Relaxed structures: Pm-3m KMgF3(100) on I41/a SrWO4(001)

2 cells of KMgF3(100) on 1 of SrWO4(001), with [01-1] along [100]; the film is strained by −3.2% and −3.2% in the plane and +2.2% along its normal. The learned potential PET-MAD placed the film on the substrate, for up to three pairs of terminations. DFT then relaxed up to 6 Å on each side of the interface, with the rest of the substrate held and the rest of the film rigid, and the same atoms of each slab alone.

The interface (30 F, 10 K, 10 Mg, 28 O, 7 Sr and 7 W atoms), relaxed in r2SCAN+rVV10:
92
Lattice="5.4062 0 0 0 5.4062 0 0 0 53.76" pbc="T T F"
O 4.549 1.18 6.942
O 0.85 4.234 6.941
W 5.401 0.002 7.941
Sr 2.697 2.704 7.893
O 1.288 0.875 8.86
O 4.111 4.533 8.858
O 4.134 1.89 9.847
O 1.267 3.517 9.848
Sr 2.701 0 10.822
W 5.404 2.703 10.81
O 0.777 1.449 11.809
O 4.627 3.958 11.809
O 3.48 1.431 12.808
O 1.926 3.975 12.808
Sr 0 0 13.797
W 2.703 2.703 13.797
O 1.431 1.926 14.785
O 3.975 3.48 14.785
O 3.975 0.777 15.769
O 1.431 4.629 15.769
W 2.703 0 16.758
Sr 0 2.703 16.758
O 1.926 1.272 17.746
O 3.48 4.134 17.746
O 4.629 1.272 18.73
O 0.777 4.134 18.73
W 0 0 19.718
Sr 2.703 2.703 19.718
O 1.272 0.777 20.707
O 4.134 4.629 20.707
O 4.164 1.916 21.7
O 1.244 3.489 21.701
W 0.001 2.702 22.709
Sr 2.704 5.405 22.667
O 0.838 1.45 23.68
O 4.577 3.957 23.68
O 3.587 1.426 24.593
O 1.831 3.984 24.606
W 2.712 2.702 25.51
Sr 0.004 0.001 25.664
O 1.549 1.848 26.532
O 3.884 3.543 26.532
F 0.025 5.389 28.108
F 2.729 5.4 28.5
Mg 1.387 1.368 28.627
Mg 4.058 4.014 28.627
F 0.015 2.686 28.765
F 2.718 2.695 28.897
F 1.305 1.201 30.635
F 4.14 4.179 30.635
K 4.057 1.365 30.654
K 1.384 4.016 30.655
F 0.016 2.686 32.645
F 2.719 2.693 32.613
Mg 1.365 1.327 32.665
Mg 4.08 4.052 32.665
F 0.024 5.389 32.731
F 2.726 5.397 32.687
F 1.371 1.338 34.692
K 4.074 1.338 34.692
K 1.371 4.041 34.692
F 4.074 4.041 34.692
Mg 1.371 1.338 36.711
F 0.02 2.69 36.711
F 2.723 2.69 36.711
Mg 4.074 4.041 36.711
F 0.02 5.393 36.711
F 2.723 5.393 36.711
F 1.371 1.338 38.731
K 4.074 1.338 38.731
K 1.371 4.041 38.731
F 4.074 4.041 38.731
Mg 1.371 1.338 40.75
F 0.02 2.69 40.75
F 2.723 2.69 40.75
Mg 4.074 4.041 40.75
F 0.02 5.393 40.75
F 2.723 5.393 40.75
F 1.37 1.339 42.773
K 4.07 1.335 42.771
K 1.367 4.038 42.771
F 4.073 4.042 42.773
Mg 1.371 1.339 44.804
F 0.018 2.69 44.796
F 2.722 2.69 44.793
Mg 4.074 4.042 44.804
F 0.019 5.393 44.793
F 2.722 5.393 44.796
F 1.37 1.34 46.825
K 4.075 1.34 46.787
K 1.372 4.043 46.787
F 4.073 4.043 46.825

The strained slab of Pm-3m KMgF3(100) alone (30 F, 10 K and 10 Mg atoms), relaxed in r2SCAN+rVV10:
50
Lattice="5.4062 0 0 0 5.4062 0 0 0 32" pbc="T T F"
F 0.019 2.686 6.864
F 2.723 2.689 6.872
F 0.021 5.391 6.872
F 2.724 5.391 6.866
Mg 1.373 1.336 6.996
Mg 4.077 4.04 6.996
K 4.075 1.339 8.907
K 1.375 4.037 8.907
F 1.372 1.337 8.964
F 4.076 4.038 8.964
Mg 1.374 1.335 10.985
F 0.02 2.685 10.974
F 2.723 2.688 10.976
Mg 4.077 4.039 10.985
F 0.023 5.389 10.972
F 2.726 5.39 10.972
F 1.373 1.335 13.003
K 4.076 1.335 13.003
K 1.373 4.038 13.003
F 4.076 4.038 13.003
Mg 1.373 1.335 15.022
F 0.022 2.687 15.022
F 2.725 2.687 15.022
Mg 4.076 4.038 15.022
F 0.022 5.39 15.022
F 2.725 5.39 15.022
F 1.373 1.335 17.041
K 4.076 1.335 17.041
K 1.373 4.038 17.041
F 4.076 4.038 17.041
Mg 1.373 1.335 19.06
F 0.022 2.687 19.06
F 2.725 2.687 19.06
Mg 4.076 4.038 19.06
F 0.022 5.39 19.06
F 2.725 5.39 19.06
F 1.372 1.336 21.084
K 4.072 1.332 21.082
K 1.369 4.035 21.082
F 4.075 4.039 21.084
Mg 1.373 1.336 23.114
F 0.021 2.687 23.107
F 2.724 2.687 23.104
Mg 4.076 4.039 23.114
F 0.021 5.391 23.104
F 2.724 5.39 23.107
F 1.372 1.337 25.136
K 4.077 1.338 25.097
K 1.374 4.041 25.097
F 4.075 4.04 25.136

The interface (30 F, 10 K, 10 Mg, 28 O, 7 Sr and 7 W atoms), relaxed in r2SCAN+rVV10:
92
Lattice="5.4062 0 0 0 5.4062 0 0 0 53.76" pbc="T T F"
O 0.85 4.234 6.849
O 4.549 1.18 6.851
W 5.401 0.002 7.85
Sr 2.697 2.704 7.801
O 1.288 0.875 8.769
O 4.111 4.533 8.767
O 4.134 1.89 9.756
O 1.267 3.517 9.757
Sr 2.701 0 10.73
W 5.404 2.703 10.718
O 0.777 1.449 11.717
O 4.627 3.958 11.717
O 3.48 1.431 12.717
O 1.926 3.975 12.717
Sr 0 0 13.705
W 2.703 2.703 13.705
O 1.431 1.926 14.694
O 3.975 3.48 14.694
O 3.975 0.777 15.678
O 1.431 4.629 15.678
W 2.703 0 16.666
Sr 0 2.703 16.666
O 1.926 1.272 17.654
O 3.48 4.134 17.654
O 4.629 1.272 18.638
O 0.777 4.134 18.638
W 0 0 19.627
Sr 2.703 2.703 19.627
O 1.272 0.777 20.615
O 4.134 4.629 20.615
O 4.17 1.917 21.61
O 1.249 3.487 21.627
Sr 2.699 0.003 22.583
W 5.403 2.708 22.63
O 0.865 1.489 23.62
O 4.596 3.991 23.588
O 3.632 1.445 24.435
O 1.858 4.056 24.609
W 2.768 2.707 25.395
Sr 0.011 0.052 25.625
O 1.659 1.804 26.433
O 4.011 3.473 26.388
F 5.307 0.19 28.364
K 2.612 0.26 28.658
K 5.335 2.905 28.656
F 2.593 3.006 28.74
F 1.252 1.577 30.649
F 3.969 1.581 30.633
Mg 5.311 0.236 30.658
Mg 2.609 2.95 30.658
F 1.246 4.307 30.681
F 3.971 4.306 30.682
K 2.608 0.241 32.689
F 5.309 0.252 32.689
F 2.61 2.937 32.682
K 5.311 2.946 32.689
Mg 5.311 0.243 34.711
F 1.257 1.595 34.711
F 3.96 1.595 34.711
Mg 2.608 2.946 34.711
F 1.257 4.298 34.711
F 3.96 4.298 34.711
K 2.608 0.243 36.73
F 5.311 0.243 36.73
F 2.608 2.946 36.73
K 5.311 2.946 36.73
Mg 5.311 0.243 38.75
F 1.257 1.595 38.75
F 3.96 1.595 38.75
Mg 2.608 2.946 38.75
F 1.257 4.298 38.75
F 3.96 4.298 38.75
K 2.608 0.243 40.769
F 5.311 0.243 40.769
F 2.608 2.946 40.769
K 5.311 2.946 40.769
Mg 5.314 0.244 42.787
F 1.257 1.596 42.796
F 3.959 1.593 42.798
Mg 2.611 2.947 42.787
F 1.256 4.296 42.798
F 3.96 4.299 42.796
F 5.312 0.245 44.805
F 2.609 2.948 44.805
K 2.608 0.244 44.856
K 5.311 2.947 44.856
Mg 5.311 0.244 46.773
Mg 2.608 2.947 46.773
F 1.254 1.597 46.896
F 3.957 1.593 46.899
F 1.254 4.296 46.899
F 3.957 4.3 46.896

The strained slab of Pm-3m KMgF3(100) alone (30 F, 10 K and 10 Mg atoms), relaxed in r2SCAN+rVV10:
50
Lattice="5.4062 0 0 0 5.4062 0 0 0 32" pbc="T T F"
K 2.608 0.247 6.913
F 5.311 0.247 6.872
F 2.608 2.95 6.872
K 5.311 2.95 6.913
Mg 5.311 0.246 8.883
F 1.256 1.598 8.901
F 3.959 1.598 8.9
Mg 2.608 2.95 8.883
F 1.256 4.301 8.9
F 3.959 4.301 8.901
K 2.608 0.246 10.924
F 5.311 0.246 10.918
F 2.608 2.949 10.918
K 5.311 2.95 10.924
Mg 5.311 0.246 12.944
F 1.257 1.598 12.944
F 3.96 1.598 12.944
Mg 2.608 2.949 12.944
F 1.257 4.301 12.944
F 3.96 4.301 12.944
K 2.608 0.246 14.964
F 5.311 0.246 14.964
F 2.608 2.949 14.964
K 5.311 2.949 14.964
Mg 5.311 0.246 16.983
F 1.257 1.598 16.983
F 3.96 1.598 16.983
Mg 2.608 2.949 16.983
F 1.257 4.301 16.983
F 3.96 4.301 16.983
K 2.608 0.246 19.002
F 5.311 0.246 19.002
F 2.608 2.949 19.002
K 5.311 2.949 19.002
Mg 5.314 0.247 21.02
F 1.256 1.599 21.029
F 3.959 1.596 21.031
Mg 2.611 2.95 21.02
F 1.256 4.299 21.031
F 3.96 4.302 21.029
F 5.312 0.247 23.038
F 2.608 2.951 23.038
K 2.608 0.247 23.089
K 5.311 2.95 23.089
Mg 5.311 0.246 25.006
Mg 2.608 2.95 25.006
F 1.254 1.599 25.129
F 3.957 1.596 25.132
F 1.254 4.299 25.132
F 3.957 4.303 25.129
